Relaxed surfaces of CdAgGaTe3 (I-42d)

Miller indices refer to the conventional cell with roughly a = 6.3 Å, c = 37.0 Å. A slab's termination, or an adsorbate's site, needn't be the most stable one. Unless it was free, the lattice is the bulk crystal's, which may come from another functional.

A (110) slab (12 Ag, 12 Cd, 12 Ga and 36 Te atoms), relaxed in r2SCAN+rVV10:
72
Lattice="9.0308 0 0 -4.5154 18.5855 0 0 0 25.9139" pbc="T T F"
Te -0.082 10.932 6.71
Te 4.726 4.575 6.766
Te -0.189 16.838 7.086
Te 4.601 16.983 7.059
Te 0.018 4.781 7.366
Te 4.483 11.022 7.39
Ga 6.771 3.62 7.88
Cd 2.031 9.751 7.924
Ga -2.361 15.773 7.947
Ag 2.257 15.871 7.943
Ag 2.512 3.641 8.035
Cd -2.125 9.671 7.996
Ag 4.511 5.761 9.239
Ag -0.005 12.007 9.24
Cd -0.009 18.478 9.336
Cd 4.487 18.484 9.43
Te 6.745 1.605 9.494
Ga 0.08 6.116 9.62
Te 2.289 7.544 9.579
Ga 4.468 12.418 9.588
Te -2.27 13.774 9.577
Te 6.822 7.457 9.685
Te 2.211 13.78 9.706
Te 2.261 1.551 9.788
Te 4.395 16.807 11.739
Te 0.131 16.907 11.711
Ag 6.75 3.11 11.849
Te 0.067 4.594 11.802
Te 4.408 4.6 11.82
Te -0.035 10.852 11.815
Te 4.543 10.898 11.751
Ag -2.21 15.434 11.819
Ga 2.244 3.077 11.935
Cd 2.283 9.209 11.892
Cd 6.747 9.163 11.932
Ga 2.22 15.312 11.86
Ga -0.013 12.37 13.979
Cd 0.025 18.502 14.022
Cd 4.49 18.455 13.982
Te 2.223 1.559 14.098
Ga 4.478 6.019 14.054
Ag 0.048 6.141 14.095
Ag 4.492 12.402 14.065
Te -2.19 13.887 14.112
Te 2.151 13.892 14.094
Te 6.801 1.605 14.163
Te 6.652 7.514 14.175
Te 2.388 7.614 14.202
Te 0.003 10.844 16.125
Te 4.468 4.487 16.208
Te 4.564 16.75 16.229
Ga 6.726 3.125 16.326
Te -0.013 4.481 16.337
Ga -2.178 15.408 16.293
Te 0.031 16.837 16.334
Te 4.488 10.898 16.42
Cd 6.745 9.191 16.484
Cd 2.249 9.186 16.578
Ag 2.253 2.714 16.674
Ag 2.253 15.054 16.675
Cd 0.132 0.379 17.918
Ag 0.255 12.934 17.878
Cd 4.288 0.459 17.99
Ga -0.103 6.48 17.967
Ag 4.515 6.578 17.971
Ga 4.513 12.912 18.033
Te 6.74 1.73 18.524
Te -2.24 14.073 18.548
Te 2.068 7.545 18.828
Te 6.859 7.69 18.855
Te 2.468 13.867 19.148
Te 2.176 1.639 19.204

A (103) slab (8 Ag, 8 Cd, 8 Ga and 24 Te atoms), relaxed in r2SCAN+rVV10 with the first 21 atoms held:
48
Lattice="6.3857 0 0 -3.1929 20.9086 0 0 0 27.1715" pbc="T T F"
Ga 3.193 17.554 11.417
Ga 3.193 3.785 11.505
Cd 0 10.67 11.461
Te 1.664 8.496 12.034
Te 4.722 1.742 12.144
Te -1.596 15.563 12.108
Ag 0 6.446 12.876
Ag 3.193 13.431 12.884
Cd 0 20.393 12.88
Te 1.688 18.208 13.474
Te 1.667 4.346 13.59
Te -1.505 11.391 13.705
Ag 0 2.245 14.303
Cd 3.193 9.207 14.299
Ag 0 16.169 14.295
Te 4.722 6.95 15.035
Te 1.664 0.195 15.146
Te 1.596 14.036 15.071
Ga 3.193 4.906 15.675
Cd 3.193 18.93 15.718
Ga 0 12.045 15.762
Te 2.161 7.108 7.677
Te -0.996 14.242 7.765
Ag 0.134 8.597 8.316
Ag 3.341 15.762 8.342
Cd 3.645 12.616 9.147
Ag 0.541 5.46 9.159
Te 1.942 3.074 9.338
Te 4.568 9.965 9.412
Te 1.466 17.221 9.438
Ga 3.125 7.754 9.974
Ga 0.024 15.101 10.051
Cd 0.504 1.12 10.568
Te -1.583 19.494 10.648
Te 4.754 5.807 10.754
Te 1.468 12.993 10.788
Te -1.717 16.641 16.367
Ga 3.728 0.804 16.541
Te 1.601 10.09 16.534
Te 4.931 3.031 16.577
Cd 0.556 7.521 16.617
Ga 3.205 14.534 17.134
Te 1.708 5.328 17.71
Te -1.726 12.43 17.756
Cd 0.525 17.269 17.849
Te 1.65 19.844 17.939
Ag 0.108 13.97 18.804
Te 2.135 15.536 19.324

A (105) slab (12 Ag, 12 Cd, 12 Ga and 36 Te atoms), relaxed in r2SCAN+rVV10 with the first 29 atoms held:
72
Lattice="6.3857 0 0 -3.1929 24.5006 0 0 0 28.5875" pbc="T T F"
Te 1.505 3.967 11.472
Cd 0 1.616 11.646
Te -1.529 23.87 11.699
Ag 3.193 21.68 12.044
Te -1.526 19.471 12.251
Ag 3.193 17.263 12.459
Te -1.529 15.073 12.803
Cd 3.193 12.826 12.857
Te 4.697 10.475 13.031
Ga 3.193 8.323 13.198
Te 4.789 6.226 13.409
Ag 3.193 3.972 13.67
Te 4.881 1.798 13.996
Cd 0 24.036 14.068
Te 1.529 21.67 14.261
Ga 0 19.533 14.409
Te 1.526 17.391 14.673
Ga 0 15.248 14.937
Te 1.529 13.112 15.086
Cd 0 10.746 15.279
Te 1.688 8.483 15.351
Ag 0 6.309 15.677
Te 1.596 4.055 15.938
Ga 0 1.958 16.148
Te -1.688 24.306 16.316
Te -1.529 19.709 16.543
Cd 3.193 21.956 16.49
Ag 3.193 17.519 16.888
Te -1.526 15.31 17.095
Te -1.021 23.527 7.122
Te -1.344 19.231 7.815
Ag 0.107 0.267 8.094
Te 4.778 10.431 8.126
Te -1.6 14.609 8.087
Ag -2.696 21.637 8.189
Cd 3.636 17.067 8.697
Te 5.288 6.046 8.913
Ga 3.616 12.487 8.964
Te 4.581 1.407 9.48
Ag 3.797 8.289 9.472
Ga -0.076 23.662 9.513
Cd 3.635 4.073 9.753
Te 1.539 21.577 9.847
Ga -0.047 19.465 10.032
Te 1.45 17.277 10.314
Cd 0.013 14.87 10.417
Ag -0.367 10.312 10.582
Te 1.588 12.514 10.551
Te 1.594 8.284 11.103
Ga 0.019 6.166 11.267
Ag 3.027 13.254 17.405
Te 4.762 11.001 17.567
Te 4.618 6.329 17.783
Cd 3.145 8.698 17.772
Ga 3.178 4.109 18.094
Te 4.788 2.025 18.262
Te 1.584 22.271 18.794
Ag -0.347 24.493 18.754
Cd 0.031 19.898 18.928
Te 1.44 17.491 19.047
Ga 0.397 11.144 19.136
Ga -0.084 15.306 19.338
Cd 0.451 6.463 19.405
Te 1.63 13.28 19.78
Ag 0.614 2.037 19.902
Te 1.52 9.012 20.071
Te 1.973 4.387 20.371
Ga -2.768 22.298 20.372
Cd 3.669 17.679 20.659
Te -1.606 20.166 21.243
Te -1.604 24.365 21.2
Te -1.59 15.322 21.381

A (106) slab (20 Ag, 20 Cd, 20 Ga and 60 Te atoms), relaxed in r2SCAN+rVV10:
120
Lattice="6.3857 0 0 0 53.3822 0 0 0 23.5942" pbc="T T F"
Te 4.821 39.526 6.694
Te 4.979 26.023 6.771
Te 4.642 30.603 6.9
Te 4.693 8.127 6.988
Te 4.775 44.119 6.977
Te 4.897 21.417 7.2
Te 4.841 34.792 7.158
Te 4.691 12.295 7.26
Te 4.592 48.246 7.251
Te 5.016 16.88 7.357
Te 5.138 3.572 7.502
Te 4.578 52.433 7.458
Ag 3.691 37.251 7.632
Ag 3.711 23.824 7.768
Cd 3.611 28.118 7.768
Cd 3.599 41.707 7.786
Ga 3.535 32.652 7.858
Ga 3.542 10.117 8.014
Ag 3.637 19.16 7.965
Ag 3.741 5.877 8.142
Cd 3.546 14.703 8.104
Ga 3.685 46.021 8.257
Ga 3.467 50.306 8.317
Cd 3.507 1.582 8.379
Te 1.397 37.021 9.149
Cd 6.091 39.28 9.126
Ag 6.069 30.206 9.248
Te 1.451 23.487 9.335
Cd 6.14 25.731 9.266
Te 1.391 32.558 9.275
Ga 6.381 34.811 9.282
Ag 5.923 7.896 9.442
Ga 6.228 21.343 9.365
Ag 6.003 43.736 9.435
Te 1.405 19.18 9.507
Te 1.499 28.117 9.543
Te 1.428 41.566 9.536
Te 1.51 10.052 9.591
Cd 6.345 12.442 9.575
Ga 6.275 17.024 9.615
Ag 6.041 47.955 9.624
Te 1.497 5.815 9.734
Te 1.555 45.862 9.723
Cd 6.282 52.557 9.719
Ga 6.292 3.737 9.828
Te 1.414 14.83 9.798
Te 1.452 50.176 9.868
Te 1.374 1.485 10.082
Ag 3.21 32.534 11.376
Te 4.821 34.8 11.438
Cd 3.092 37.027 11.362
Ag 3.187 19.207 11.632
Te 4.817 21.445 11.637
Cd 3.032 23.613 11.608
Te 4.621 39.412 11.589
Ga 2.964 41.468 11.642
Te 4.61 25.985 11.692
Ga 3.005 28.054 11.686
Te 4.659 30.189 11.664
Te 4.764 16.918 11.797
Te 4.54 43.609 11.797
Te 4.659 3.648 11.93
Ga 3.005 5.783 11.908
Te 4.61 7.852 11.902
Cd 3.032 10.223 11.986
Te 4.817 12.391 11.958
Ag 3.187 14.629 11.962
Ga 2.964 45.75 11.952
Te 4.621 47.807 12.005
Ag 3.21 1.303 12.219
Cd 3.092 50.192 12.232
Te 4.821 52.419 12.156
Te 1.374 32.351 13.512
Te 1.452 37.043 13.726
Te 1.414 19.007 13.797
Ga 6.292 30.1 13.766
Te 1.497 28.021 13.86
Cd 6.282 34.662 13.876
Te 1.555 41.357 13.871
Ga 6.275 16.813 13.979
Cd 6.345 21.395 14.019
Te 1.51 23.785 14.003
Ag 6.041 39.263 13.97
Te 1.499 5.719 14.051
Te 1.405 14.656 14.087
Te 1.428 45.653 14.059
Ga 6.228 12.494 14.229
Ag 5.923 25.941 14.152
Ag 6.003 43.483 14.16
Te 1.391 1.278 14.319
Ag 6.069 3.631 14.346
Cd 6.14 8.106 14.328
Te 1.451 10.35 14.26
Ga 6.381 52.408 14.312
Te 1.397 50.198 14.445
Cd 6.091 47.939 14.468
Cd 3.507 32.255 15.215
Ga 3.467 36.913 15.277
Ga 3.685 41.198 15.337
Cd 3.546 19.134 15.49
Ag 3.741 27.96 15.453
Ag 3.637 14.677 15.629
Ga 3.542 23.72 15.58
Ga 3.535 1.185 15.736
Cd 3.611 5.719 15.826
Ag 3.711 10.012 15.826
Cd 3.599 45.512 15.809
Ag 3.691 49.968 15.962
Te 5.138 30.264 16.092
Te 4.578 34.786 16.136
Te 5.016 16.957 16.237
Te 4.691 21.542 16.334
Te 4.592 38.973 16.343
Te 4.897 12.42 16.394
Te 4.841 52.427 16.436
Te 4.693 25.71 16.606
Te 4.775 43.1 16.617
Te 4.642 3.233 16.694
Te 4.979 7.814 16.824
Te 4.821 47.692 16.901

A (106) slab (20 Ag, 20 Cd, 20 Ga and 60 Te atoms), relaxed in r2SCAN+rVV10:
120
Lattice="6.3857 0 0 0 53.3822 0 0 0 23.5942" pbc="T T F"
Te 4.827 39.524 6.708
Te 4.963 26.012 6.78
Te 4.636 30.611 6.907
Te 4.689 8.137 6.986
Te 4.822 44.125 6.966
Te 4.887 21.422 7.208
Te 4.843 34.794 7.179
Te 4.608 48.27 7.202
Te 4.682 12.306 7.256
Te 5.003 16.898 7.357
Te 5.127 3.579 7.497
Te 4.574 52.439 7.45
Ag 3.69 37.256 7.652
Ag 3.683 23.823 7.779
Cd 3.611 28.128 7.767
Cd 3.629 41.731 7.789
Ga 3.532 32.66 7.876
Ga 3.534 10.124 8.009
Ag 3.614 19.17 7.973
Ag 3.738 5.885 8.14
Cd 3.537 14.713 8.098
Ga 3.795 46.035 8.304
Ga 3.458 50.302 8.281
Cd 3.506 1.575 8.372
Cd 6.114 39.296 9.132
Te 1.404 37.023 9.179
Cd 6.138 25.755 9.273
Ag 6.07 30.222 9.252
Te 1.39 32.567 9.297
Ga 6.378 34.823 9.308
Ag 5.918 7.885 9.439
Ga 6.213 21.352 9.377
Te 1.434 23.494 9.35
Ag 6.022 43.75 9.438
Te 1.391 19.19 9.521
Te 1.498 28.127 9.545
Te 1.451 41.576 9.534
Te 1.5 10.053 9.582
Cd 6.338 12.442 9.571
Ga 6.263 17.032 9.614
Ag 6.005 47.871 9.587
Te 1.492 5.809 9.731
Te 1.602 45.857 9.7
Cd 6.296 52.521 9.706
Ga 6.288 3.726 9.819
Te 1.401 14.838 9.786
Te 1.446 50.132 9.834
Te 1.364 1.473 10.063
Ag 3.207 32.541 11.402
Cd 3.092 37.044 11.4
Te 4.816 34.806 11.462
Ag 3.175 19.207 11.646
Te 4.801 21.447 11.645
Cd 3.025 23.624 11.619
Te 4.636 39.42 11.595
Ga 2.971 41.474 11.649
Te 4.603 25.99 11.696
Ga 3.001 28.065 11.692
Te 4.658 30.193 11.669
Te 4.753 16.918 11.797
Te 4.559 43.609 11.797
Te 4.658 3.643 11.925
Ga 3.001 5.772 11.902
Te 4.603 7.847 11.898
Te 4.801 12.39 11.949
Ag 3.175 14.63 11.948
Ga 2.971 45.745 11.945
Cd 3.025 10.212 11.975
Te 4.636 47.799 11.999
Te 4.816 52.413 12.132
Ag 3.207 1.296 12.192
Cd 3.092 50.175 12.194
Te 1.364 32.363 13.531
Te 1.401 18.999 13.808
Ga 6.288 30.111 13.775
Te 1.446 37.087 13.76
Te 1.492 28.028 13.863
Cd 6.296 34.698 13.888
Te 1.602 41.362 13.894
Te 1.498 5.709 14.049
Ga 6.263 16.805 13.98
Cd 6.338 21.395 14.023
Te 1.5 23.784 14.012
Ag 6.005 39.348 14.007
Te 1.391 14.647 14.073
Te 1.451 45.643 14.061
Te 1.434 10.343 14.244
Ga 6.213 12.484 14.217
Ag 5.918 25.952 14.155
Ag 6.022 43.469 14.156
Te 1.39 1.27 14.297
Ag 6.07 3.615 14.342
Cd 6.138 8.082 14.321
Ga 6.378 52.396 14.286
Te 1.404 50.196 14.416
Cd 6.114 47.923 14.462
Cd 3.506 32.262 15.223
Ga 3.458 36.917 15.313
Ga 3.795 41.183 15.291
Cd 3.537 19.124 15.497
Ag 3.738 27.952 15.455
Ag 3.614 14.666 15.621
Ga 3.534 23.713 15.586
Ga 3.532 1.177 15.718
Cd 3.611 5.709 15.827
Ag 3.683 10.013 15.815
Cd 3.629 45.488 15.806
Ag 3.69 49.963 15.942
Te 5.127 30.258 16.097
Te 4.574 34.78 16.144
Te 5.003 16.939 16.238
Te 4.682 21.531 16.338
Te 4.887 12.415 16.386
Te 4.608 38.949 16.392
Te 4.843 52.425 16.415
Te 4.689 25.7 16.608
Te 4.822 43.094 16.628
Te 4.636 3.225 16.687
Te 4.963 7.825 16.814
Te 4.827 47.695 16.886
